Relaxed structures from a DFT study of the C vacancy at the Si core of the basal 90° Shockley partial in SiC (P63mc)

They can include metastable forms and reference structures, such as a clean host or a free molecule. Learned potentials proposed many of the starting structures, and made any amorphous part.

The defect in the dipole's cell (C447Si448, charge +1, net moment 1 μB), relaxed in r2SCAN:
895
Lattice="19.5527 -20.1928 -1.5565 17.7566 20.1928 1.5522 0 0 12.3107" pbc="T T T"
Si 8.976 -2.386 -0.185
C 8.892 -5.503 -0.062
C 17.572 -17.966 -0.007
Si 19.366 -17.342 -0.005
C 19.45 -15.449 -0.007
Si 15.937 -14.795 -0.004
Si 21.24 -14.823 -0.01
C 15.968 -12.906 -0.007
C 21.282 -12.919 -0.014
Si 14.205 -12.274 -0.006
Si 19.511 -12.287 -0.011
Si 24.852 -12.31 -0.023
C 14.204 -10.402 -0.009
C 19.522 -10.394 -0.012
C 24.867 -10.395 -0.019
Si 12.43 -9.789 -0.01
Si 17.743 -9.765 -0.011
Si 23.087 -9.751 -0.016
Si 28.435 -9.765 -0.022
C 12.413 -7.917 -0.017
C 17.724 -7.872 -0.011
C 23.086 -7.834 -0.016
C 28.446 -7.832 -0.018
Si 8.885 -7.351 -0.033
Si 14.173 -7.283 -0.011
Si 19.494 -7.239 -0.013
Si 24.869 -7.189 -0.019
Si 30.243 -7.219 -0.02
C 14.134 -5.406 -0.01
C 19.444 -5.348 -0.013
C 24.851 -5.259 -0.021
C 30.273 -5.302 -0.021
Si 10.647 -4.887 -0.019
Si 5.41 -4.81 -0.02
Si 15.878 -4.748 -0.009
Si 21.208 -4.702 -0.017
Si 32.095 -4.701 -0.013
Si 26.644 -4.596 -0.012
C 10.655 -3.056 -0.01
C 5.491 -2.924 -0.018
C 15.778 -2.857 -0.003
C 21.096 -2.806 -0.022
C 32.179 -2.795 -0.012
C 26.628 -2.556 0
Si 13.991 -2.255 0.001
Si 3.791 -2.237 0.012
Si 19.271 -2.196 -0.012
Si 24.671 -2.084 -0.029
Si 30.405 -2.132 -0.015
C 13.787 -0.367 0.025
C 19.063 -0.311 -0.009
C 36.005 -0.305 -0.001
C 4.053 -0.344 0.073
Si 5.932 0.244 0.123
Si 11.992 0.228 0.069
Si 27.151 0.634 0.493
Si 9.406 0.204 1.201
C 8.073 -3.027 1.362
Si 25.048 0.55 1.421
C 8.967 2.095 1.412
C 20.226 -17.979 1.538
Si 22.036 -17.361 1.539
C 22.116 -15.465 1.53
C 16.803 -15.433 1.533
Si 23.917 -14.85 1.521
Si 18.582 -14.807 1.531
C 13.324 -12.883 1.534
C 18.621 -12.912 1.528
C 23.952 -12.937 1.519
Si 16.856 -12.281 1.53
Si 22.178 -12.293 1.523
C 11.549 -10.41 1.531
C 16.86 -10.398 1.528
C 22.193 -10.39 1.523
C 27.54 -10.408 1.516
Si 9.773 -9.805 1.528
Si 15.085 -9.776 1.53
Si 20.41 -9.759 1.526
Si 25.762 -9.753 1.519
C 9.766 -7.942 1.514
C 15.066 -7.893 1.527
C 20.398 -7.857 1.526
C 25.767 -7.824 1.52
Si 11.531 -7.324 1.528
Si 16.827 -7.256 1.528
Si 22.174 -7.219 1.523
Si 27.551 -7.182 1.518
C 6.258 -5.454 1.517
C 11.512 -5.464 1.53
C 16.778 -5.37 1.529
C 22.132 -5.321 1.52
C 27.56 -5.242 1.52
Si 8.031 -4.875 1.458
Si 13.245 -4.787 1.529
Si 18.531 -4.725 1.527
Si 23.906 -4.662 1.517
Si 29.393 -4.655 1.525
C 2.889 -2.869 1.543
C 13.171 -2.897 1.54
C 18.419 -2.831 1.528
C 23.807 -2.761 1.503
C 29.462 -2.753 1.528
Si 6.374 -2.357 1.527
Si 11.398 -2.311 1.525
Si 16.614 -2.216 1.537
Si 21.954 -2.169 1.515
Si 33.128 -2.179 1.534
C 21.717 -0.285 1.512
C 33.36 -0.285 1.516
Si 19.902 0.333 1.529
Si 35.162 0.335 1.533
C 14.383 2.177 1.548
C 19.725 2.223 1.538
Si 5.179 2.797 1.544
Si 10.752 2.756 1.513
Si 16.153 2.822 1.543
Si 21.463 2.872 1.54
C 5.246 4.698 1.535
C 10.687 4.659 1.528
C 16.067 4.712 1.54
C 21.394 4.755 1.546
Si 7.054 5.307 1.506
Si 12.468 5.314 1.537
Si 17.836 5.357 1.542
C 7.076 7.23 1.523
C 12.443 7.225 1.538
C 17.798 7.252 1.543
C 28.424 7.326 1.55
Si 10.654 7.851 1.534
Si 16.012 7.869 1.541
Si 21.339 7.894 1.546
C 10.659 9.77 1.537
C 16.008 9.764 1.542
C 21.328 9.77 1.544
C 26.644 9.78 1.543
Si 14.231 10.399 1.54
Si 19.557 10.399 1.543
Si 24.867 10.388 1.543
C 14.254 12.306 1.543
C 19.573 12.289 1.544
C 24.867 12.254 1.537
Si 16.043 12.928 1.544
Si 21.348 12.902 1.543
C 16.099 14.823 1.548
C 21.391 14.783 1.544
Si 17.895 15.45 1.549
Si 27.681 -2.064 1.581
C 11.157 -0.422 1.591
C 1.34 -0.316 1.555
C 16.397 -0.331 1.554
Si 3.15 0.303 1.57
Si 14.572 0.284 1.58
Si 29.945 0.401 1.554
C 3.349 2.195 1.553
C 30.082 2.29 1.576
C 24.901 2.4 1.555
Si 31.859 2.896 1.558
Si 26.647 3.021 1.635
C 31.918 4.779 1.553
C 26.658 4.863 1.586
Si 23.14 5.418 1.558
Si 28.424 5.466 1.561
C 23.116 7.292 1.553
Si 26.649 7.922 1.555
C 18.006 17.346 1.557
Si 16.259 17.993 1.555
C 28.175 -0.216 1.747
C 6.745 -0.521 1.759
C 8.277 -0.526 2.471
Si 8.81 -2.357 2.906
Si 8.884 -7.338 3.048
C 8.881 -5.479 3.021
Si 10.62 -4.831 3.05
C 26.581 -2.674 3.042
Si 24.69 -2.113 3.029
C 24.405 -0.23 3.001
C 30.82 -0.249 3.042
Si 22.547 0.368 3.047
Si 7.94 2.718 2.971
C 7.952 4.642 3.024
C 17.567 -17.965 3.075
Si 19.362 -17.341 3.075
C 19.448 -15.448 3.071
Si 15.946 -14.782 3.073
Si 21.238 -14.822 3.067
C 15.974 -12.899 3.071
C 21.28 -12.919 3.063
Si 14.207 -12.277 3.074
Si 19.51 -12.287 3.067
Si 24.854 -12.311 3.055
C 14.207 -10.405 3.07
C 19.521 -10.394 3.066
C 24.868 -10.396 3.058
Si 12.432 -9.795 3.069
Si 17.743 -9.766 3.068
Si 23.086 -9.754 3.062
Si 28.433 -9.76 3.056
C 12.42 -7.927 3.062
C 17.724 -7.873 3.067
C 23.081 -7.84 3.062
C 28.443 -7.824 3.059
Si 14.176 -7.284 3.064
Si 19.493 -7.24 3.065
Si 24.862 -7.195 3.059
Si 30.239 -7.209 3.067
C 14.137 -5.407 3.064
C 19.443 -5.349 3.065
C 24.839 -5.28 3.054
C 30.266 -5.289 3.075
Si 5.411 -4.816 3.066
Si 15.878 -4.746 3.068
Si 21.207 -4.704 3.06
Si 32.094 -4.701 3.071
Si 26.627 -4.612 3.055
C 5.497 -2.938 3.074
C 10.577 -2.937 3.055
C 15.775 -2.853 3.074
C 21.095 -2.81 3.056
C 32.186 -2.805 3.079
Si 3.786 -2.246 3.082
Si 13.983 -2.248 3.083
Si 19.271 -2.197 3.065
Si 30.421 -2.115 3.075
C 13.703 -0.366 3.137
C 3.97 -0.348 3.113
C 19.057 -0.313 3.063
C 35.996 -0.302 3.085
Si 5.765 0.241 3.147
Si 0.501 0.322 3.099
Si 17.251 0.312 3.08
Si 32.567 0.36 3.069
C 6.066 2.132 3.068
C 11.662 2.119 3.084
C 17.071 2.205 3.079
C 22.35 2.252 3.081
C 32.706 2.253 3.089
Si 13.453 2.781 3.087
Si 18.822 2.846 3.076
Si 24.06 2.941 3.111
Si 34.483 2.871 3.085
Si 29.276 3.006 3.11
C 13.377 4.68 3.078
C 18.74 4.732 3.08
C 24.026 4.808 3.106
C 29.297 4.853 3.094
Si 9.757 5.277 3.062
Si 15.156 5.334 3.08
Si 20.496 5.379 3.084
Si 31.069 5.438 3.091
Si 25.775 5.457 3.122
C 9.757 7.207 3.071
C 15.122 7.238 3.08
C 20.462 7.266 3.084
C 25.767 7.318 3.099
Si 7.977 7.862 3.065
Si 13.333 7.858 3.079
Si 18.681 7.88 3.082
Si 23.991 7.912 3.091
Si 29.31 7.922 3.09
C 13.333 9.764 3.08
C 18.672 9.767 3.082
C 23.983 9.775 3.083
Si 11.556 10.413 3.077
Si 16.899 10.399 3.081
Si 22.211 10.395 3.082
C 11.573 12.337 3.081
C 16.92 12.297 3.083
C 22.218 12.274 3.081
Si 13.372 12.945 3.081
Si 18.701 12.919 3.084
Si 23.992 12.872 3.075
C 13.418 14.846 3.084
C 18.755 14.809 3.087
Si 20.541 15.429 3.085
Si 15.229 15.464 3.087
C 15.334 17.363 3.092
Si 18.912 17.98 3.097
Si 11.822 0.219 3.186
C 27.522 2.389 3.166
Si 27.873 0.583 3.466
Si 8.34 0.213 4.293
C 8.059 -3.006 4.496
Si 29.973 0.539 4.498
C 8.795 2.082 4.502
C 20.223 -17.978 4.613
Si 22.033 -17.359 4.613
C 22.114 -15.463 4.605
C 16.797 -15.437 4.613
Si 18.579 -14.81 4.611
Si 23.916 -14.849 4.596
C 13.32 -12.893 4.612
C 18.62 -12.913 4.607
C 23.952 -12.937 4.594
Si 16.854 -12.282 4.61
Si 22.177 -12.295 4.601
C 11.549 -10.413 4.609
C 16.86 -10.399 4.608
C 22.192 -10.392 4.601
C 27.539 -10.409 4.592
Si 9.774 -9.807 4.603
Si 15.085 -9.776 4.608
Si 20.41 -9.76 4.604
Si 25.761 -9.754 4.597
C 9.768 -7.945 4.586
C 15.065 -7.892 4.606
C 20.397 -7.858 4.604
C 25.763 -7.827 4.598
Si 11.53 -7.322 4.591
Si 16.827 -7.256 4.606
Si 22.173 -7.221 4.601
Si 27.546 -7.18 4.6
C 6.259 -5.46 4.598
C 11.51 -5.458 4.582
C 16.777 -5.37 4.606
C 22.131 -5.321 4.599
C 27.538 -5.243 4.605
Si 8.023 -4.867 4.557
Si 13.251 -4.798 4.603
Si 18.531 -4.725 4.605
Si 23.908 -4.667 4.594
Si 29.343 -4.61 4.599
C 2.892 -2.864 4.623
C 13.185 -2.918 4.611
C 18.42 -2.831 4.606
C 23.817 -2.762 4.583
C 29.34 -2.633 4.599
Si 11.418 -2.364 4.625
Si 6.378 -2.298 4.609
Si 16.616 -2.217 4.612
Si 21.954 -2.17 4.593
Si 33.131 -2.178 4.613
Si 27.387 -2.066 4.65
C 1.354 -0.316 4.647
C 16.412 -0.331 4.619
C 21.694 -0.29 4.574
C 33.352 -0.284 4.626
Si 14.598 0.286 4.638
Si 19.891 0.331 4.597
Si 35.154 0.337 4.628
Si 25.112 0.395 4.6
C 3.363 2.19 4.637
C 14.399 2.18 4.621
C 19.718 2.222 4.614
C 24.953 2.29 4.636
C 30.133 2.388 4.637
Si 10.682 2.683 4.597
Si 5.199 2.782 4.628
Si 16.16 2.825 4.618
Si 21.455 2.871 4.617
Si 31.888 2.936 4.63
C 10.654 4.619 4.608
C 5.253 4.688 4.615
C 16.071 4.714 4.618
C 21.39 4.755 4.623
C 31.935 4.806 4.628
Si 7.061 5.294 4.586
Si 12.451 5.294 4.614
Si 17.838 5.358 4.619
Si 23.135 5.424 4.633
Si 28.423 5.45 4.644
C 7.079 7.223 4.6
C 12.435 7.214 4.615
C 17.799 7.252 4.62
C 23.113 7.295 4.629
C 28.424 7.315 4.631
Si 10.652 7.852 4.611
Si 16.013 7.87 4.618
Si 21.337 7.895 4.624
Si 26.65 7.917 4.636
C 10.657 9.772 4.613
C 16.008 9.765 4.619
C 21.327 9.77 4.621
C 26.643 9.775 4.621
Si 14.231 10.401 4.618
Si 19.557 10.399 4.621
Si 24.869 10.389 4.62
C 14.254 12.309 4.62
C 19.572 12.288 4.622
C 24.869 12.257 4.614
Si 16.044 12.929 4.622
Si 21.348 12.9 4.621
C 16.099 14.823 4.625
C 21.39 14.781 4.622
Si 17.895 15.451 4.627
C 18.005 17.35 4.635
Si 16.257 17.994 4.634
C 6.594 -0.402 4.689
Si 3.177 0.299 4.67
Si 26.661 2.981 4.694
C 26.658 4.837 4.661
C 11.027 -0.535 4.835
C 26.887 -0.233 4.795
C 9.485 -0.554 5.511
Si 8.976 -2.386 5.97
C 19.448 -15.45 6.149
Si 21.239 -14.824 6.146
C 15.965 -12.909 6.148
C 21.281 -12.921 6.142
Si 19.51 -12.288 6.145
Si 24.852 -12.311 6.132
C 14.204 -10.406 6.147
C 19.521 -10.395 6.143
C 24.866 -10.397 6.135
Si 12.43 -9.791 6.145
Si 17.743 -9.766 6.146
Si 23.084 -9.756 6.139
Si 28.434 -9.765 6.131
C 12.414 -7.918 6.138
C 17.724 -7.873 6.145
C 23.078 -7.843 6.14
C 28.445 -7.834 6.133
Si 8.885 -7.351 6.122
Si 14.173 -7.283 6.144
Si 19.493 -7.24 6.143
Si 24.859 -7.2 6.138
Si 30.238 -7.214 6.129
C 8.892 -5.503 6.093
C 14.134 -5.406 6.146
C 19.442 -5.349 6.143
C 24.832 -5.285 6.14
C 30.265 -5.295 6.123
Si 10.647 -4.887 6.136
Si 5.41 -4.81 6.135
Si 15.878 -4.748 6.146
Si 21.206 -4.704 6.139
Si 32.086 -4.695 6.138
C 10.655 -3.056 6.146
C 5.491 -2.924 6.137
C 21.095 -2.807 6.137
C 32.163 -2.787 6.138
Si 19.271 -2.196 6.144
Si 30.377 -2.116 6.125
C 19.062 -0.311 6.149
C 24.23 -0.262 6.098
C 30.617 -0.222 6.111
Si 22.486 0.355 6.124
Si 32.481 0.37 6.143
C 11.689 2.12 6.14
Si 7.951 2.722 6.09
C 7.956 4.645 6.123
Si 9.758 5.281 6.142
C 9.758 7.209 6.148
Si 7.977 7.862 6.142
C 17.565 -17.968 6.152
Si 19.362 -17.343 6.152
Si 15.931 -14.799 6.151
Si 14.202 -12.28 6.15
Si 26.621 -4.627 6.164
C 15.779 -2.857 6.152
C 26.566 -2.695 6.215
Si 13.992 -2.254 6.156
Si 3.791 -2.237 6.167
Si 24.646 -2.116 6.152
C 13.788 -0.367 6.18
C 4.053 -0.344 6.229
C 35.998 -0.304 6.163
Si 11.992 0.228 6.224
Si 0.493 0.323 6.175
Si 17.243 0.312 6.163
C 6.096 2.141 6.184
C 17.068 2.204 6.16
C 22.341 2.249 6.15
C 32.686 2.253 6.169
C 27.507 2.35 6.243
Si 13.465 2.793 6.151
Si 18.821 2.843 6.157
Si 24.055 2.942 6.156
Si 29.26 2.946 6.192
Si 34.473 2.866 6.167
C 13.381 4.687 6.153
C 18.739 4.73 6.159
C 24.023 4.807 6.164
C 29.287 4.815 6.18
Si 15.159 5.338 6.155
Si 20.496 5.377 6.161
Si 25.78 5.438 6.196
Si 31.058 5.423 6.169
C 15.123 7.239 6.156
C 20.462 7.265 6.162
C 25.769 7.306 6.178
Si 13.334 7.857 6.153
Si 18.681 7.88 6.16
Si 23.993 7.907 6.167
Si 29.309 7.917 6.168
C 13.334 9.763 6.154
C 18.672 9.766 6.16
C 23.985 9.772 6.16
Si 11.557 10.41 6.153
Si 16.899 10.399 6.159
Si 22.211 10.393 6.16
C 11.577 12.329 6.154
C 16.92 12.297 6.16
C 22.219 12.272 6.159
Si 13.373 12.944 6.159
Si 18.702 12.92 6.161
Si 23.993 12.868 6.154
C 13.421 14.845 6.163
C 18.755 14.81 6.164
Si 20.541 15.432 6.164
Si 15.229 15.464 6.164
C 15.336 17.363 6.171
Si 18.914 17.981 6.177
Si 5.932 0.244 6.279
Si 27.159 0.536 6.527
Si 9.407 0.204 7.356
C 8.073 -3.027 7.518
Si 25.068 0.544 7.547
Si 8.031 -4.875 7.613
C 8.967 2.095 7.567
C 20.224 -17.98 7.693
Si 22.036 -17.362 7.694
C 22.115 -15.465 7.685
C 16.795 -15.438 7.689
Si 23.917 -14.851 7.676
Si 18.577 -14.81 7.687
C 13.318 -12.897 7.69
C 18.619 -12.914 7.684
C 23.952 -12.938 7.674
Si 16.853 -12.285 7.685
Si 22.177 -12.295 7.679
C 11.549 -10.413 7.685
C 16.859 -10.401 7.684
C 22.192 -10.393 7.679
C 27.541 -10.41 7.671
Si 9.774 -9.806 7.682
Si 15.084 -9.778 7.685
Si 20.409 -9.762 7.682
Si 25.761 -9.758 7.674
C 9.767 -7.942 7.668
C 15.066 -7.895 7.682
C 20.395 -7.86 7.682
C 25.765 -7.833 7.676
Si 11.532 -7.325 7.683
Si 16.827 -7.257 7.683
Si 22.17 -7.225 7.679
Si 27.553 -7.199 7.676
C 6.258 -5.454 7.672
C 11.512 -5.464 7.685
C 16.777 -5.371 7.685
C 22.126 -5.327 7.679
C 27.563 -5.277 7.681
Si 13.245 -4.787 7.684
Si 18.531 -4.725 7.682
Si 23.898 -4.674 7.678
Si 29.392 -4.672 7.675
C 2.889 -2.869 7.698
C 13.171 -2.897 7.695
C 18.418 -2.832 7.684
C 23.79 -2.774 7.684
C 29.459 -2.774 7.68
Si 6.374 -2.357 7.682
Si 11.399 -2.311 7.68
Si 16.613 -2.216 7.693
Si 21.945 -2.171 7.682
Si 33.119 -2.179 7.682
Si 27.666 -2.114 7.714
C 11.157 -0.422 7.746
C 1.341 -0.316 7.711
C 16.396 -0.331 7.71
C 21.703 -0.289 7.684
C 33.325 -0.284 7.682
Si 3.15 0.303 7.725
Si 14.572 0.284 7.736
Si 19.896 0.332 7.693
Si 35.144 0.335 7.694
Si 29.873 0.391 7.711
C 3.349 2.195 7.708
C 14.383 2.177 7.703
C 19.723 2.223 7.695
C 30.062 2.276 7.73
C 24.895 2.389 7.709
Si 5.179 2.797 7.7
Si 10.752 2.756 7.668
Si 16.152 2.822 7.699
Si 21.462 2.871 7.692
Si 31.841 2.888 7.712
C 5.246 4.698 7.69
C 10.687 4.659 7.683
C 16.067 4.712 7.696
C 21.393 4.754 7.701
C 26.663 4.824 7.75
C 31.91 4.771 7.708
Si 7.055 5.307 7.661
Si 12.468 5.314 7.692
Si 17.835 5.357 7.697
Si 23.139 5.416 7.707
Si 28.421 5.445 7.718
C 7.076 7.23 7.678
C 12.443 7.225 7.693
C 17.797 7.252 7.698
C 23.115 7.29 7.705
C 28.423 7.311 7.708
Si 10.654 7.85 7.689
Si 16.012 7.869 7.696
Si 21.338 7.893 7.701
Si 26.651 7.917 7.711
C 10.659 9.769 7.691
C 16.008 9.764 7.697
C 21.329 9.769 7.699
C 26.645 9.776 7.698
Si 14.231 10.399 7.695
Si 19.558 10.399 7.698
Si 24.868 10.386 7.698
C 14.254 12.306 7.697
C 19.573 12.289 7.699
C 24.868 12.252 7.692
Si 16.043 12.928 7.699
Si 21.349 12.901 7.698
C 16.098 14.823 7.703
C 21.391 14.782 7.699
Si 17.895 15.45 7.704
C 18.005 17.347 7.712
Si 16.257 17.993 7.71
Si 26.651 2.961 7.783
C 6.745 -0.521 7.914
C 28.11 -0.266 7.905
C 8.278 -0.526 8.627
Si 8.81 -2.357 9.061
Si 7.94 2.718 9.126
C 17.564 -17.967 9.228
Si 19.36 -17.342 9.229
C 19.446 -15.449 9.225
Si 15.938 -14.792 9.228
Si 21.237 -14.822 9.222
C 15.969 -12.906 9.226
C 21.28 -12.919 9.219
Si 14.204 -12.281 9.227
Si 19.509 -12.288 9.222
Si 24.854 -12.313 9.21
C 14.206 -10.408 9.224
C 19.521 -10.395 9.222
C 24.868 -10.398 9.214
Si 12.432 -9.795 9.223
Si 17.742 -9.768 9.223
Si 23.085 -9.757 9.217
Si 28.435 -9.767 9.212
C 12.42 -7.928 9.216
C 17.723 -7.874 9.222
C 23.08 -7.843 9.217
C 28.446 -7.836 9.218
Si 8.884 -7.338 9.202
Si 14.175 -7.284 9.219
Si 19.492 -7.241 9.221
Si 24.861 -7.203 9.214
Si 30.243 -7.223 9.219
C 8.881 -5.479 9.176
C 14.137 -5.407 9.219
C 19.441 -5.35 9.221
C 24.839 -5.289 9.213
C 30.276 -5.309 9.223
Si 5.411 -4.816 9.221
Si 10.62 -4.831 9.205
Si 15.877 -4.747 9.224
Si 21.204 -4.706 9.218
Si 32.098 -4.707 9.222
Si 26.63 -4.645 9.206
C 5.497 -2.939 9.229
C 10.578 -2.937 9.211
C 15.775 -2.853 9.23
C 21.087 -2.812 9.218
C 32.19 -2.807 9.228
C 26.594 -2.705 9.194
Si 3.786 -2.247 9.237
Si 13.982 -2.248 9.239
Si 19.267 -2.198 9.224
Si 24.696 -2.113 9.192
Si 30.427 -2.137 9.214
C 19.052 -0.313 9.225
C 30.732 -0.252 9.226
C 35.993 -0.304 9.237
C 24.445 -0.225 9.161
Si 17.249 0.312 9.238
Si 22.559 0.37 9.203
Si 32.519 0.36 9.235
C 6.066 2.132 9.223
C 11.662 2.119 9.24
C 17.071 2.205 9.235
C 32.686 2.247 9.247
C 22.35 2.254 9.236
Si 13.453 2.781 9.243
Si 18.822 2.847 9.232
Si 34.471 2.866 9.242
Si 24.053 2.958 9.248
C 7.952 4.642 9.179
C 13.377 4.68 9.233
C 18.739 4.732 9.235
Si 9.758 5.277 9.217
Si 15.156 5.334 9.236
Si 20.496 5.379 9.238
Si 31.055 5.418 9.247
C 9.757 7.207 9.226
C 15.122 7.238 9.235
C 20.462 7.266 9.239
Si 7.978 7.86 9.22
Si 13.333 7.857 9.234
Si 18.681 7.881 9.237
Si 23.992 7.91 9.244
Si 29.308 7.917 9.244
C 13.334 9.764 9.234
C 18.672 9.767 9.237
C 23.984 9.774 9.237
Si 11.556 10.412 9.23
Si 16.899 10.399 9.236
Si 22.211 10.395 9.237
C 11.573 12.335 9.229
C 16.92 12.297 9.237
C 22.218 12.273 9.236
Si 13.371 12.945 9.233
Si 18.701 12.919 9.239
Si 23.992 12.871 9.23
C 13.416 14.847 9.234
C 18.755 14.809 9.242
Si 20.541 15.429 9.24
Si 15.226 15.465 9.24
C 15.328 17.366 9.244
C 13.702 -0.366 9.293
C 3.971 -0.349 9.267
Si 5.765 0.241 9.302
Si 11.822 0.219 9.341
Si 0.5 0.321 9.253
Si 29.246 2.948 9.271
C 24.023 4.819 9.256
C 29.281 4.814 9.255
Si 25.778 5.451 9.27
C 25.768 7.313 9.252
Si 18.912 17.98 9.252
C 27.498 2.284 9.358
Si 27.66 0.356 9.719
Si 8.34 0.213 10.448
C 23.952 -12.937 10.75
C 27.54 -10.41 10.749
C 9.767 -7.944 10.741
Si 11.53 -7.322 10.746
C 11.51 -5.458 10.738
Si 8.023 -4.866 10.712
Si 23.911 -4.661 10.748
C 8.059 -3.006 10.651
C 23.824 -2.756 10.738
C 29.412 -2.7 10.749
Si 21.956 -2.169 10.747
Si 27.56 -2.153 10.702
C 21.706 -0.288 10.728
Si 25.169 0.504 10.73
Si 29.902 0.493 10.725
C 8.795 2.082 10.657
Si 7.062 5.293 10.741
C 20.224 -17.978 10.766
Si 22.034 -17.359 10.768
C 22.115 -15.463 10.76
C 16.797 -15.438 10.767
Si 18.579 -14.81 10.765
Si 23.917 -14.849 10.751
C 13.321 -12.891 10.769
C 18.62 -12.914 10.762
Si 16.853 -12.283 10.764
Si 22.177 -12.294 10.757
C 11.55 -10.41 10.763
C 16.859 -10.399 10.762
C 22.193 -10.391 10.757
Si 9.774 -9.806 10.758
Si 15.084 -9.776 10.762
Si 20.411 -9.759 10.759
Si 25.762 -9.756 10.753
C 15.064 -7.892 10.76
C 20.398 -7.857 10.759
C 25.766 -7.828 10.754
Si 16.826 -7.256 10.761
Si 22.175 -7.219 10.756
Si 27.55 -7.19 10.756
C 6.259 -5.46 10.753
C 16.776 -5.371 10.762
C 22.135 -5.319 10.755
C 27.553 -5.247 10.757
Si 13.251 -4.798 10.758
Si 18.53 -4.725 10.761
Si 29.374 -4.654 10.753
C 2.891 -2.864 10.777
C 13.185 -2.918 10.767
C 18.417 -2.832 10.763
Si 11.417 -2.364 10.78
Si 6.378 -2.298 10.765
Si 16.614 -2.217 10.769
Si 33.133 -2.181 10.766
C 6.594 -0.402 10.844
C 1.356 -0.317 10.799
C 16.409 -0.331 10.776
C 33.346 -0.288 10.771
Si 3.178 0.299 10.824
Si 14.597 0.286 10.793
Si 19.895 0.332 10.752
Si 35.152 0.335 10.777
C 3.363 2.189 10.792
C 14.398 2.18 10.776
C 19.72 2.223 10.77
C 30.097 2.341 10.803
C 24.935 2.351 10.79
Si 10.682 2.683 10.752
Si 5.199 2.782 10.783
Si 16.16 2.825 10.774
Si 21.457 2.875 10.771
Si 31.866 2.914 10.787
Si 26.659 2.994 10.846
C 10.654 4.618 10.763
C 5.253 4.688 10.77
C 16.071 4.714 10.773
C 21.391 4.757 10.777
C 26.661 4.843 10.814
C 31.921 4.788 10.785
Si 12.451 5.293 10.769
Si 17.838 5.358 10.774
Si 23.133 5.43 10.786
Si 28.424 5.449 10.797
C 7.079 7.222 10.756
C 12.436 7.214 10.77
C 17.799 7.253 10.775
C 23.112 7.299 10.783
C 28.425 7.314 10.785
Si 10.653 7.851 10.766
Si 16.013 7.87 10.774
Si 21.336 7.897 10.779
Si 26.651 7.919 10.787
C 10.659 9.769 10.768
C 16.008 9.765 10.774
C 21.327 9.771 10.776
C 26.644 9.776 10.775
Si 14.231 10.401 10.772
Si 19.556 10.399 10.776
Si 24.869 10.389 10.775
C 14.253 12.309 10.773
C 19.572 12.289 10.777
C 24.869 12.257 10.769
Si 16.043 12.929 10.776
Si 21.347 12.901 10.776
C 16.098 14.824 10.778
C 21.39 14.781 10.777
Si 17.895 15.451 10.781
C 18.004 17.35 10.789
Si 16.254 17.993 10.786
C 11.027 -0.535 10.99
C 9.484 -0.554 11.667
C 24.291 -0.231 12.222
Si 7.951 2.722 12.245
C 30.651 -0.24 12.275
Si 0.496 0.323 12.326
Si 17.244 0.312 12.317
Si 22.509 0.366 12.261
Si 32.502 0.363 12.297
C 6.096 2.141 12.339
C 11.689 2.12 12.295
C 17.069 2.204 12.315
C 32.687 2.249 12.322
C 22.344 2.255 12.305
Si 13.465 2.793 12.306
Si 18.823 2.844 12.312
Si 34.475 2.866 12.321
Si 24.048 2.964 12.319
C 7.956 4.645 12.279
C 13.381 4.687 12.309
C 18.74 4.731 12.314
C 24.022 4.822 12.323
C 29.29 4.824 12.337
Si 9.758 5.281 12.297
Si 15.159 5.338 12.31
Si 20.496 5.379 12.317
Si 31.061 5.426 12.326
Si 25.777 5.456 12.345
C 9.758 7.209 12.304
C 15.124 7.239 12.312
C 20.462 7.266 12.318
C 25.768 7.317 12.328
Si 7.977 7.86 12.298
Si 13.334 7.856 12.308
Si 18.681 7.881 12.315
Si 23.991 7.912 12.323
Si 29.31 7.922 12.321
C 13.335 9.762 12.31
C 18.672 9.767 12.315
C 23.983 9.775 12.315
Si 11.558 10.408 12.309
Si 16.899 10.399 12.314
Si 22.21 10.395 12.315
C 11.578 12.326 12.311
C 16.92 12.298 12.315
C 22.218 12.273 12.314
Si 13.374 12.942 12.314
Si 18.701 12.92 12.316
Si 23.992 12.869 12.309
C 13.423 14.843 12.317
C 18.755 14.81 12.319
Si 20.541 15.432 12.319
Si 15.231 15.463 12.32
C 15.337 17.362 12.325
Si 18.914 17.98 12.331
C 27.508 2.396 12.409
Si 29.267 2.96 12.357
